Relaxed structures: amorphous In66Sn23Zr11 oxide

A learned potential made each cell by melting and quenching, and DFT then relaxed it at 0 K.

A cell of the glass, with its volume free (In24O62Sn9Zr4), relaxed in r2SCAN+rVV10:
99
Lattice="10.9071 0 0 0 10.9071 0 0 0 10.9071" pbc="T T T"
O 1.219 4.493 0.339
O 8.418 6.107 0.306
In 7.86 2.407 0.495
In 7.256 10.087 0.627
In 6.367 5.793 0.767
O 2.775 6.892 0.803
O 8.983 9.068 0.901
O 4.377 4.901 1.117
In 4.001 8.562 1.217
O 2.906 2.125 1.336
In 4.836 2.86 1.299
O 0.107 7.398 1.425
O 5.45 9.985 1.636
O 6.786 3.896 1.673
O 0.095 10.846 1.824
Sn 9.064 7.313 1.863
O 9.278 2.91 2.03
In 0.149 4.102 2.003
O 2.647 9.901 1.992
O 7.582 0.65 2.242
O 7.044 7.216 2.198
In 0.799 9.018 2.609
In 3.2 5.838 2.727
In 2.189 0.92 2.87
In 9.634 1.022 2.876
O 9.7 5.569 2.942
O 5.204 1.926 3.119
O 4.408 7.503 3.075
In 8.085 4.213 3.268
Zr 5.856 0.037 3.404
O 0.534 2.314 3.373
O 1.564 4.865 3.398
O 9.71 8.337 3.618
Sn 6.125 7.328 4.006
O 1.636 7.656 3.963
O 6.933 9.193 4.112
O 1.341 10.431 4.29
O 4.455 4.918 4.427
O 7.257 5.727 4.4
O 3.101 2.358 4.453
In 10.766 6.586 4.737
O 9.171 0.403 4.798
O 4.307 10.07 4.786
O 7.308 3.192 4.85
Sn 1.437 3.46 4.872
Zr 5.033 2.927 5.013
O 6.219 0.965 5.244
Sn 2.602 9.002 5.224
Sn 8.607 9.226 5.199
O 10.862 4.611 5.606
O 8.79 7.211 5.909
In 0.252 0.212 6.029
O 5.871 7.098 6.031
In 8.025 1.779 6.101
O 3.211 7.448 6.198
O 1.002 2.07 6.298
O 10.204 9.37 6.301
Sn 7.419 5.715 6.437
Sn 4.203 5.802 6.367
O 2.661 4.389 6.498
O 0.545 7.08 6.672
In 5.231 10.752 6.692
O 5.729 4.346 6.763
O 7.355 9.871 6.818
O 2.008 10.146 6.817
O 4.556 2.018 6.929
O 9.479 1.062 7.453
O 8.486 4.368 7.491
In 2.616 2.415 7.576
In 0.886 5.283 7.564
In 9.863 7.865 7.759
O 6.923 1.509 8
O 4.454 9.485 8.096
O 4.648 6.274 8.304
O 7.639 6.866 8.268
O 1.018 3.461 8.616
Sn 8.061 10.729 8.552
Zr 5.679 3.052 8.725
In 5.841 7.986 8.657
In 10.182 2.395 8.843
In 2.535 9.964 8.803
O 9.587 9.499 8.981
O 2.136 6.175 9.066
O 10.3 6.199 9.085
O 2.848 1.082 9.151
O 3.809 3.67 9.378
Sn 8.472 5.302 9.359
O 6.727 9.634 9.589
O 6.481 4.67 9.719
Zr 3.755 5.696 10.041
O 9.048 3.527 10.094
O 1.266 8.991 10.092
O 0.276 1.292 10.26
O 8.511 0.635 10.418
In 1.929 2.569 10.482
O 5.906 2.098 10.566
In 0.894 6.814 10.573
O 5.173 7.312 10.664
In 10.524 10.26 10.726

A cell of the glass, with its volume free (In24O60Sn8Zr4), relaxed in r2SCAN+rVV10:
96
Lattice="10.6328 0 0 0 10.6328 0 0 0 10.6328" pbc="T T T"
In 4.021 3.001 0.048
O 10.296 4.734 0.273
O 2.119 6.874 0.255
In 6.986 1.147 0.646
O 9.749 7.802 0.562
O 4.156 8.403 0.573
O 8.208 2.862 0.712
O 7.752 5.805 0.828
O 7.19 8.64 0.916
In 1.228 3.494 1.082
In 1.971 8.855 1.054
O 5.241 0.141 1.337
O 5.546 2.81 1.508
O 4.373 5.838 1.529
O 2.802 2.179 1.643
O 0.375 10.384 1.551
In 9.856 6.092 1.733
In 9.009 9.493 1.705
Zr 6.294 4.815 1.776
In 5.574 8.77 2.19
O 1.401 5.108 2.437
O 7.921 0.505 2.453
O 0.062 2.733 2.74
O 1.313 7.979 2.768
In 4.544 1.416 2.894
In 8.707 2.38 2.87
Sn 2.797 6.414 2.902
In 1.426 1.184 3.229
O 6.547 6.501 3.233
O 3.038 10.511 3.192
O 7.314 3.875 3.265
O 4.143 7.844 3.516
O 9.727 5.645 3.658
O 9.015 8.746 3.737
O 5.709 10.03 3.938
O 4 5.184 4.009
O 2.182 2.847 4.417
In 0.72 4.429 4.425
O 0.276 0.145 4.638
O 5.106 2.464 4.616
In 8.293 6.817 4.558
Zr 0.428 8.568 4.578
Sn 5.32 6.583 4.843
O 1.733 6.669 4.771
O 8.311 1.633 4.939
In 3.804 9.56 4.916
In 7.553 10.191 4.935
In 6.985 3.324 5.32
Sn 3.689 3.689 5.419
O 6.767 7.859 5.653
O 10.084 3.451 5.765
O 7.791 5.214 5.835
O 9.958 7.347 5.872
O 1.861 8.944 5.992
O 5.273 4.994 6.12
Sn 10.072 1.424 6.191
O 4.221 7.707 6.167
O 3.633 0.485 6.257
O 2.096 4.728 6.376
O 9.116 10.185 6.491
Sn 2.483 6.732 6.716
O 6.399 10.453 6.792
In 9.316 5.074 7.122
O 1.187 1.483 7.233
O 6.412 2.678 7.227
O 3.875 3.074 7.332
Zr 4.995 1.264 7.553
In 5.86 8.443 7.556
In 9.84 8.367 7.679
In 2.179 10.26 7.657
O 1.163 7.351 8.033
O 9.142 1.913 8.066
In 1.912 3.231 8.116
In 5.836 4.625 8.115
In 7.973 0.202 8.307
O 3.643 6.081 8.317
O 4.183 9.539 8.286
O 0.12 4.327 8.391
O 0.211 9.949 8.51
O 7.837 8.735 8.552
O 7.883 4.451 8.675
O 9.338 6.624 8.787
O 5.99 6.988 9.208
O 3.721 1.529 9.254
O 6.212 0.738 9.376
Zr 9.19 3.313 9.635
In 0.764 6.006 9.561
O 2.389 4.188 10.015
O 5.275 4.62 10.137
Sn 7.864 7.335 10.093
Sn 0.229 0.321 10.216
O 0.418 2.25 10.153
Sn 4.098 6.482 10.218
O 2.15 10.203 10.15
In 4.311 10.312 10.183
O 8.847 0.138 10.39

A cell of the glass, with its volume free (In24O60Sn8Zr4), relaxed in r2SCAN+rVV10:
96
Lattice="10.8207 0 0 0 10.8207 0 0 0 10.8207" pbc="T T T"
O 8.23 1.014 0.12
In 4.081 8.944 0.245
O 6.158 9.506 0.31
In 1.435 4.309 0.472
O 6.061 4.768 0.455
O 9.492 9.104 0.573
Zr 0.087 7.633 0.726
In 7.629 8.201 1.059
In 10.059 0.171 1.203
In 6.748 2.519 1.222
In 2.537 1.462 1.308
O 8.509 3.721 1.307
O 9.016 6.541 1.281
O 3.48 5.668 1.417
O 0.836 5.942 1.538
O 1.059 2.877 1.829
O 6.013 7.167 1.886
O 4.866 3.273 2.281
Sn 5.281 5.302 2.323
O 1.089 8.342 2.292
O 3.694 8.515 2.322
O 1.039 0.317 2.395
O 3.764 0.601 2.792
Zr 2.286 6.724 2.819
O 9.347 1.091 2.89
In 8.831 5.113 2.909
O 6.446 1.374 3.135
O 7.616 9.274 3.13
In 5.528 8.505 3.44
In 2.383 9.854 3.373
O 6.853 4.84 3.48
In 0.287 2.2 3.558
Sn 4.651 2.074 3.893
Sn 7.9 0.328 3.972
O 1.571 5.209 4.059
O 4.063 6.114 4.079
O 9.874 3.9 4.236
O 2.621 2.644 4.335
O 9.384 6.757 4.262
O 1.807 7.923 4.721
O 6.58 7.297 4.76
O 4.409 9.202 5.071
O 4.895 3.775 5.214
Sn 8.274 8.201 5.157
Sn 3.017 4.475 5.303
O 1.812 10.595 5.258
In 0.155 5.982 5.378
O 9.663 9.699 5.423
O 8.257 1.582 5.473
In 6.286 5.372 5.467
O 0.295 1.935 5.631
O 7.144 10.043 5.61
O 4.342 1.192 5.731
In 3.597 7.485 5.956
Sn 2.281 1.513 6.103
Sn 9.416 3.118 6.089
Zr 0.777 9.124 6.205
O 7.64 4.143 6.45
O 2.231 5.889 6.624
In 5.311 10.439 6.592
O 10.542 7.479 6.796
O 2.481 3.317 6.943
O 10.407 4.662 6.873
In 8.67 0.184 7.037
O 5.121 6.407 6.983
O 7.932 7.64 7.105
O 2.474 8.648 7.427
O 9.476 1.943 7.796
O 6.616 1.035 7.874
In 6.653 3.118 7.929
O 2.628 0.813 7.994
O 0.001 9.747 8.03
In 1.154 4.356 8.121
In 6.109 7.577 8.406
Zr 9.415 8.091 8.459
O 5.442 9.577 8.476
O 4.801 3.644 8.594
O 8.297 9.852 8.766
In 2.253 7.272 8.909
In 3.947 1.834 9.303
O 7.959 3.664 9.396
In 1.508 10.451 9.357
O 2.323 5.345 9.542
O 10.785 7.068 9.546
Sn 6.783 0.011 9.725
O 4.383 7.21 9.738
O 7.755 7.177 9.735
In 9.552 2.342 9.84
O 0.029 3.935 9.811
In 4.313 4.991 10.156
O 0.305 0.956 10.421
O 5.682 1.537 10.469
O 1.885 8.602 10.498
O 3.241 0.098 10.585
In 8.079 5.242 10.646
O 3.061 3.042 10.745

A cell of the glass, with its volume free (In24O62Sn9Zr4), relaxed in r2SCAN+rVV10:
99
Lattice="10.8759 0 0 0 10.8759 0 0 0 10.8759" pbc="T T T"
O 1.77 1.151 0.151
O 2.717 4.001 0.182
O 8.23 1.576 0.326
In 3.64 2.136 0.317
In 7.725 6.37 0.668
Zr 4.161 5.457 0.79
Sn 5.496 8.66 0.798
In 9.071 3.406 0.916
In 0.663 6.845 0.908
In 6.492 1.153 1.545
O 5.641 6.768 1.537
O 6.868 9.961 1.541
O 2.707 6.683 1.557
Sn 9.127 9.47 1.769
In 0.853 1.45 1.904
O 9.989 0.328 2.133
O 4.455 1.423 2.145
O 4.858 4.033 2.072
O 8.108 4.867 2.055
O 10.833 8.424 2.16
O 8.11 7.766 2.317
O 4.192 9.039 2.362
O 0.099 5.664 2.504
O 10.177 2.819 2.571
O 2.058 3.045 2.73
O 7.296 2.192 3.238
In 6.597 4.396 3.279
O 1.748 0.36 3.446
In 3.332 7.469 3.408
In 3.803 10.798 3.364
In 9.162 1.32 3.772
In 0.418 4.079 3.821
O 8.458 9.981 3.829
Zr 3.588 3.629 3.867
In 10.638 7.206 3.867
O 4.174 5.649 3.981
Zr 7.216 8.318 4.107
O 5.689 10.807 4.429
O 7.076 6.142 4.635
O 1.702 7.486 4.744
O 5.136 8.12 4.774
O 5.549 3.551 4.871
O 10.756 2.246 5.144
O 2.108 4.346 5.102
O 9.068 7.847 5.125
O 3.394 1.995 5.223
O 10.479 5.497 5.245
Sn 1.504 0.986 5.329
In 6.381 1.712 5.36
O 3.144 10.065 5.356
In 5.169 6.194 5.694
O 8.397 1.14 5.779
O 0.257 10.302 5.807
In 9.091 9.913 5.997
In 8.621 5.948 6.123
Sn 5.039 9.783 6.068
O 7.086 9.098 6.186
In 1.689 8.858 6.347
In 1.41 5.659 6.548
O 5.166 0.815 7.005
O 3.431 6.394 6.99
In 9.679 2.414 7.146
O 1.727 1.565 7.219
O 8.497 4.176 7.187
Sn 3.624 2.343 7.305
O 0.581 7.498 7.487
O 5.275 3.535 7.597
O 6.16 6.358 7.55
O 0.24 4.404 7.905
O 5.071 8.927 7.866
O 2.558 9.74 8.042
O 8.748 6.938 8.074
O 9.073 9.487 8.079
O 2.85 4.1 8.197
Zr 7.038 8.311 8.31
O 7.939 1.851 8.396
Sn 4.547 5.374 8.432
O 10.386 1.038 8.716
In 9.374 5.071 8.983
In 1.441 0.315 9.113
O 3.446 1.403 9.104
Sn 10.264 8.16 9.098
In 4.975 10.843 9.084
O 6.922 10.213 9.204
In 6.595 3.095 9.313
In 2.761 8.181 9.426
Sn 8.646 0.346 9.561
Sn 1.412 4.34 9.601
O 1.374 6.328 9.864
O 4.075 6.702 9.888
O 0.928 9.049 10.037
O 5.234 4.5 10.123
O 7.884 4.505 10.286
O 6.795 7.772 10.266
O 10.572 3.869 10.449
O 5.599 1.616 10.526
O 9.688 6.774 10.544
O 4.152 9.529 10.509
O 9.272 9.606 10.642

A cell of the glass, with its volume free (In24O60Sn8Zr4), relaxed in r2SCAN+rVV10:
96
Lattice="10.8399 0 0 0 10.8399 0 0 0 10.8399" pbc="T T T"
In 0.095 4.372 0.064
O 0.491 2.208 0.185
O 4.52 4.728 0.2
Sn 4.748 9.09 0.228
O 8.683 0.277 0.513
O 1.873 5.193 0.63
O 9.025 3.446 0.827
O 7.067 5.336 0.894
O 3.913 7.338 1.054
O 9.86 5.865 1.287
O 6.356 8.417 1.317
O 1.055 8.242 1.366
In 7.62 1.684 1.585
In 3.102 3.768 1.629
O 1.779 0.482 1.8
O 9.057 8.73 1.785
O 4.038 9.924 2.045
In 5.562 6.272 2.082
Sn 8.402 4.864 2.411
Sn 10.446 7.375 2.443
In 0.338 1.772 2.594
In 2.713 8.028 2.621
O 1.106 3.665 2.663
O 6.953 0.319 3.048
O 7.427 3.217 3.027
O 4.239 4.86 3.043
O 3.691 2.231 3.118
O 9.351 1.194 3.176
In 5.676 9.501 3.27
O 7.185 6.106 3.444
Sn 2.966 0.309 3.508
In 8.765 10.008 3.528
O 1.236 6.802 3.65
O 4.55 7.581 3.701
O 9.67 5.547 3.922
O 2.129 9.357 4.073
O 9.935 8.334 4.225
In 0.798 4.83 4.328
O 1.309 1.115 4.407
O 7.194 8.686 4.418
In 7.762 1.905 4.645
Zr 4.14 3.562 4.698
O 4.561 10.689 4.734
In 8.352 6.928 5.032
O 2.738 5.148 5.388
Sn 4.162 6.725 5.432
In 0.877 8.266 5.433
O 5.852 2.553 5.461
O 8.318 0.107 5.571
O 5.25 5.108 5.734
O 3.122 2.424 6.059
O 8.501 3.28 6.07
O 0.59 4.043 6.232
In 6.859 9.39 6.332
In 1.488 1.05 6.487
In 4.648 1.024 6.529
O 2.627 7.472 6.499
In 6.774 4.128 6.725
O 5.242 7.962 6.69
O 0.653 9.874 6.694
O 7.643 6.1 6.849
O 0.025 6.716 6.837
O 8.686 8.502 6.802
In 9.6 10.428 7.163
Zr 1.604 5.471 7.369
O 3.073 0.027 7.513
In 9.909 3.503 7.591
O 6.045 10.732 7.573
O 10.63 1.501 7.679
In 3.212 8.894 8.02
O 5.325 2.219 8.26
In 6.034 6.805 8.277
In 9.208 7.022 8.252
O 3.425 4.995 8.442
O 6.175 4.707 8.74
O 0.675 4.407 8.832
O 8.448 10.575 8.91
O 8.34 2.457 8.954
O 1.857 7.386 9.003
Sn 6.775 0.976 9.148
O 9.036 5.03 9.06
Sn 4.49 3.559 9.442
O 7.419 7.677 9.449
O 4.538 7.835 9.371
O 0.66 10.691 9.736
In 9.868 1.171 9.859
O 9.774 8.264 9.875
Zr 7.645 4.163 10.213
In 3.155 6.242 10.244
In 0.863 8.706 10.241
O 3.073 9.894 10.234
O 6.203 10.331 10.412
O 3.32 2.364 10.631
Sn 2.099 0.82 10.707
O 6.458 2.397 10.697
Zr 8.071 9.105 10.809

A cell of the glass, with its volume free (In24O60Sn8Zr4), relaxed in r2SCAN+rVV10:
96
Lattice="10.8014 0 0 0 10.8014 0 0 0 10.8014" pbc="T T T"
O 3.341 1.202 0.136
In 8.153 4.033 0.123
O 6.049 3.357 0.335
O 0.957 2.67 0.471
O 5.959 0.421 0.657
In 10.288 1.302 0.682
Sn 5.179 5.114 0.731
In 2.179 7.902 0.658
O 6.259 8.379 0.742
O 9.57 10.137 1.032
O 8.506 2.233 1.074
In 7.765 7.106 1.15
O 3.477 4.129 1.33
O 0.775 5.612 1.612
In 2.537 2.173 1.737
O 8.882 5.315 1.816
In 5.181 9.413 2.091
O 3.361 6.982 2.239
In 7.03 1.269 2.266
O 6.196 5.792 2.283
O 0.803 8.351 2.361
O 9.025 8.011 2.516
O 0.343 0.857 2.744
Sn 2.438 5.207 2.678
Sn 10.374 6.567 2.894
O 3.37 9.779 2.897
Zr 10.078 9.822 3.022
O 6.465 3.02 3.156
O 1.458 3.503 3.157
O 3.55 1.857 3.49
In 7.831 4.574 3.521
O 5.757 0.122 3.632
O 6.189 8.232 3.648
O 8.362 0.018 3.708
In 2.261 8.295 3.902
O 9.266 3.053 4.121
O 3.779 4.895 4.139
O 1.316 6.294 4.125
In 5.229 6.488 4.086
Zr 0.318 2.387 4.306
Sn 3.837 0.15 4.51
O 9.324 5.973 4.522
In 4.887 3.17 4.597
O 10.389 8.702 4.828
O 6.475 5.066 5.069
In 6.979 9.487 5.067
O 2.119 10.045 5.121
O 3.646 7.363 5.235
In 8.421 1.529 5.312
O 10.5 0.868 5.564
O 6.48 2.444 5.839
In 2.299 5.531 5.856
O 3.896 1.585 6.022
O 0.915 3.528 6.005
O 5.027 9.908 5.978
Sn 9.584 7.325 6.076
O 7.731 7.952 6.488
O 7.598 0.123 6.602
O 3.716 4.192 6.641
In 0.782 10.292 6.712
In 7.155 4.12 6.873
O 0.376 6.232 6.856
In 4.113 8.335 7.046
In 5.605 0.923 7.086
O 8.936 2.841 7.136
In 2.518 2.594 7.427
O 8.7 5.677 7.407
Zr 10.387 4.3 7.582
O 3.022 6.549 7.669
O 10.329 8.76 7.694
O 2.392 9.17 7.81
O 6.033 5.412 7.98
O 1.627 0.899 8.054
In 8.362 1.073 8.449
In 1.201 7.56 8.422
O 5.697 8.073 8.392
O 1.392 4.148 8.504
Sn 4.111 5.057 8.464
Zr 7.362 6.971 8.504
O 6.61 2.146 8.692
O 4.703 0.222 8.844
O 3.992 3.117 9.019
O 7.776 9.995 9.267
O 10.073 0.614 9.447
O 9.739 4.17 9.584
In 2.567 10.544 9.554
Sn 9.656 9.418 9.875
In 5.784 9.539 9.929
O 8.787 7.582 9.966
O 1.31 6.533 10.134
Sn 5.111 1.846 10.164
O 4.109 6.017 10.188
O 0.893 9.206 10.153
O 7.006 5.764 10.418
In 0.836 4.569 10.528
O 3.694 9.157 10.741
